Relaxed structures: P-3m1 CaZn2P2(0001) on P2/c GdTaO4(010)

4 cells of CaZn2P2(0001) on 2 of GdTaO4(010), with [1-100] along [101]; the film is strained by +1.2% and −3.2% in the plane and +0.7% along its normal. The learned potential PET-MAD placed the film on the substrate, for up to three pairs of terminations. DFT then relaxed up to 6 Å on each side of the interface, with the rest of the substrate held and the rest of the film rigid, and the same atoms of each slab alone.

The interface (16 Ca, 16 Gd, 64 O, 32 P, 16 Ta and 32 Zn atoms), relaxed in r2SCAN+rVV10:
176
Lattice="-4.522 5.2896 0 -5.7599 -5.2896 0 0 0 61.44" pbc="T T F"
O -6.884 -2.409 6.747
O -8.848 -0.227 6.745
O -3.707 -0.227 6.745
O -6.265 2.881 6.747
Gd -5.607 -3.965 7.702
Gd -4.988 1.325 7.702
Ta -7.869 -1.321 7.851
Ta -2.728 -1.321 7.851
O -4.099 -2.564 8.589
O -6.494 -0.079 8.592
O -1.353 -0.079 8.592
O -3.481 2.725 8.589
O -6.846 -2.709 9.398
O -8.889 0.063 9.397
O -3.748 0.063 9.397
O -6.227 2.581 9.398
Ta -7.557 1.322 10.085
Ta -2.416 1.322 10.085
Gd -5.296 -1.321 10.436
Gd -4.677 3.968 10.436
O -4.219 -3.153 11.267
O -6.375 0.508 11.269
O -1.234 0.508 11.269
O -3.6 2.136 11.267
O -6.685 -2.105 12.16
O -9.048 -0.54 12.16
O -3.907 -0.54 12.16
O -6.066 3.185 12.16
Gd -5.605 -3.967 12.987
Gd -4.986 1.322 12.987
Ta -7.866 -1.322 13.38
Ta -2.725 -1.322 13.38
O -4.059 -2.6 14.098
O -6.532 -0.045 14.098
O -1.391 -0.045 14.098
O -3.44 2.689 14.098
O -6.842 -2.689 14.771
O -8.891 0.045 14.771
O -3.75 0.045 14.771
O -6.223 2.6 14.771
Ta -7.557 1.322 15.489
Ta -2.416 1.322 15.489
Gd -5.296 -1.322 15.882
Gd -4.677 3.967 15.882
O -4.216 -3.185 16.709
O -6.375 0.54 16.709
O -1.234 0.54 16.709
O -3.597 2.105 16.709
O -6.685 -2.105 17.622
O -9.048 -0.54 17.622
O -3.907 -0.54 17.622
O -6.066 3.185 17.622
Gd -5.605 -3.967 18.448
Gd -4.986 1.322 18.448
Ta -7.866 -1.322 18.841
Ta -2.725 -1.322 18.841
O -4.059 -2.6 19.559
O -6.532 -0.045 19.559
O -1.391 -0.045 19.559
O -3.44 2.689 19.559
O -6.842 -2.689 20.233
O -8.891 0.045 20.233
O -3.75 0.045 20.233
O -6.223 2.6 20.233
Ta -7.557 1.322 20.951
Ta -2.416 1.322 20.951
Gd -5.296 -1.322 21.344
Gd -4.677 3.967 21.344
O -4.216 -3.185 22.17
O -6.375 0.54 22.17
O -1.234 0.54 22.17
O -3.597 2.105 22.17
O -6.69 -2.116 23.109
O -9.037 -0.522 23.103
O -3.895 -0.527 23.092
O -6.071 3.178 23.092
Gd -5.596 -3.953 23.931
Gd -4.986 1.315 23.92
Ta -7.882 -1.331 24.305
Ta -2.706 -1.304 24.299
O -4.007 -2.612 24.983
O -6.556 -0.045 25.001
O -1.403 -0.007 24.985
O -3.414 2.66 24.97
O -3.837 0.076 25.744
O -6.773 -2.735 25.791
O -8.903 0.024 25.785
O -6.163 2.657 25.757
Ta -7.507 1.343 26.408
Ta -2.445 1.31 26.431
Gd -5.328 -1.339 26.847
Gd -4.658 4.029 26.861
O -4.105 -3.071 27.585
O -1.735 0.099 27.626
O -6.338 0.542 27.589
O -3.256 2.473 27.616
Zn -4.574 -3.439 29.598
Zn -5.595 0.609 29.632
Zn -2.665 3.034 29.605
Zn -1.859 -0.677 29.686
P -6.175 -1.7 29.905
P -9.831 -0.367 29.945
P -3.392 0.94 30.348
P -6.95 2.399 30.286
Ca -6.848 -3.872 31.967
Ca -4.005 -1.241 32.033
Ca -7.674 0.103 31.961
Ca -4.786 2.764 32.051
P -4.649 -3.435 33.786
P -8.332 -2.096 33.786
P -1.766 -0.771 33.807
P -5.476 0.541 33.809
Zn -6.125 -1.654 34.51
Zn -9.826 -0.332 34.51
Zn -3.245 0.991 34.51
Zn -6.946 2.313 34.51
Zn -4.665 -3.423 36.313
Zn -8.366 -2.101 36.313
Zn -1.785 -0.778 36.313
Zn -5.486 0.544 36.313
P -6.148 -1.657 37.032
P -9.849 -0.335 37.032
P -3.268 0.988 37.032
P -6.97 2.31 37.032
Ca -6.835 -3.861 38.831
Ca -3.955 -1.216 38.831
Ca -7.656 0.106 38.831
Ca -4.776 2.751 38.831
P -4.642 -3.418 40.632
P -8.343 -2.096 40.632
P -1.762 -0.774 40.632
P -5.463 0.549 40.632
Zn -6.125 -1.654 41.35
Zn -9.826 -0.332 41.35
Zn -3.245 0.991 41.35
Zn -6.946 2.313 41.35
Zn -4.665 -3.423 43.154
Zn -8.366 -2.101 43.154
Zn -1.785 -0.778 43.154
Zn -5.486 0.544 43.154
P -6.148 -1.657 43.872
P -9.849 -0.335 43.872
P -3.268 0.988 43.872
P -6.97 2.31 43.872
Ca -6.835 -3.861 45.672
Ca -3.955 -1.216 45.672
Ca -7.656 0.106 45.672
Ca -4.776 2.751 45.672
P -4.642 -3.418 47.473
P -8.343 -2.096 47.473
P -1.762 -0.774 47.473
P -5.463 0.549 47.473
Zn -6.125 -1.654 48.191
Zn -9.826 -0.332 48.191
Zn -3.245 0.991 48.191
Zn -6.946 2.313 48.191
Zn -4.665 -3.423 49.994
Zn -8.366 -2.101 49.994
Zn -1.785 -0.778 49.994
Zn -5.486 0.544 49.994
P -6.143 -1.657 50.704
P -9.844 -0.335 50.704
P -3.263 0.987 50.704
P -6.963 2.31 50.704
Ca -6.814 -3.861 52.484
Ca -3.934 -1.216 52.484
Ca -7.635 0.107 52.484
Ca -4.755 2.752 52.484
P -4.631 -3.42 54.411
P -8.332 -2.098 54.411
P -1.752 -0.775 54.411
P -5.452 0.547 54.411
Zn -6.107 -1.654 54.777
Zn -9.808 -0.332 54.777
Zn -3.227 0.991 54.777
Zn -6.928 2.313 54.777

The strained slab of P-3m1 CaZn2P2(0001) alone (16 Ca, 32 P and 32 Zn atoms), relaxed in r2SCAN+rVV10:
80
Lattice="-4.522 5.2896 0 -5.7599 -5.2896 0 0 0 38.4" pbc="T T F"
Zn -4.659 -3.381 6.671
Zn -8.36 -2.058 6.671
Zn -1.779 -0.736 6.671
Zn -5.481 0.586 6.671
P -6.14 -1.612 7.036
P -9.84 -0.289 7.036
P -3.259 1.033 7.036
P -6.961 2.356 7.036
Ca -6.834 -3.818 8.951
Ca -3.955 -1.173 8.951
Ca -7.656 0.149 8.952
Ca -4.776 2.793 8.951
P -4.622 -3.378 10.747
P -8.323 -2.056 10.747
P -1.742 -0.733 10.747
P -5.443 0.589 10.747
Zn -6.101 -1.609 11.459
Zn -9.803 -0.287 11.459
Zn -3.221 1.036 11.459
Zn -6.923 2.358 11.459
Zn -4.641 -3.378 13.262
Zn -8.342 -2.056 13.262
Zn -1.761 -0.733 13.262
Zn -5.463 0.589 13.262
P -6.125 -1.612 13.981
P -9.826 -0.29 13.981
P -3.245 1.033 13.981
P -6.946 2.355 13.981
Ca -6.811 -3.816 15.78
Ca -3.931 -1.171 15.78
Ca -7.632 0.151 15.78
Ca -4.752 2.796 15.78
P -4.618 -3.373 17.581
P -8.319 -2.051 17.581
P -1.738 -0.729 17.581
P -5.439 0.594 17.581
Zn -6.101 -1.609 18.299
Zn -9.803 -0.287 18.299
Zn -3.221 1.036 18.299
Zn -6.923 2.358 18.299
Zn -4.641 -3.378 20.103
Zn -8.342 -2.056 20.103
Zn -1.761 -0.733 20.103
Zn -5.463 0.589 20.103
P -6.125 -1.612 20.821
P -9.826 -0.29 20.821
P -3.245 1.033 20.821
P -6.946 2.355 20.821
Ca -6.811 -3.816 22.621
Ca -3.931 -1.171 22.621
Ca -7.632 0.151 22.621
Ca -4.752 2.796 22.621
P -4.618 -3.373 24.422
P -8.319 -2.051 24.422
P -1.738 -0.729 24.422
P -5.439 0.594 24.422
Zn -6.101 -1.609 25.14
Zn -9.803 -0.287 25.14
Zn -3.221 1.036 25.14
Zn -6.923 2.358 25.14
Zn -4.641 -3.378 26.943
Zn -8.342 -2.056 26.943
Zn -1.761 -0.733 26.943
Zn -5.463 0.589 26.943
P -6.119 -1.612 27.653
P -9.82 -0.29 27.653
P -3.239 1.032 27.653
P -6.94 2.355 27.653
Ca -6.79 -3.816 29.433
Ca -3.91 -1.171 29.433
Ca -7.611 0.152 29.433
Ca -4.731 2.796 29.433
P -4.608 -3.375 31.36
P -8.309 -2.053 31.36
P -1.728 -0.73 31.36
P -5.429 0.592 31.36
Zn -6.084 -1.609 31.726
Zn -9.784 -0.287 31.726
Zn -3.204 1.036 31.726
Zn -6.905 2.358 31.726
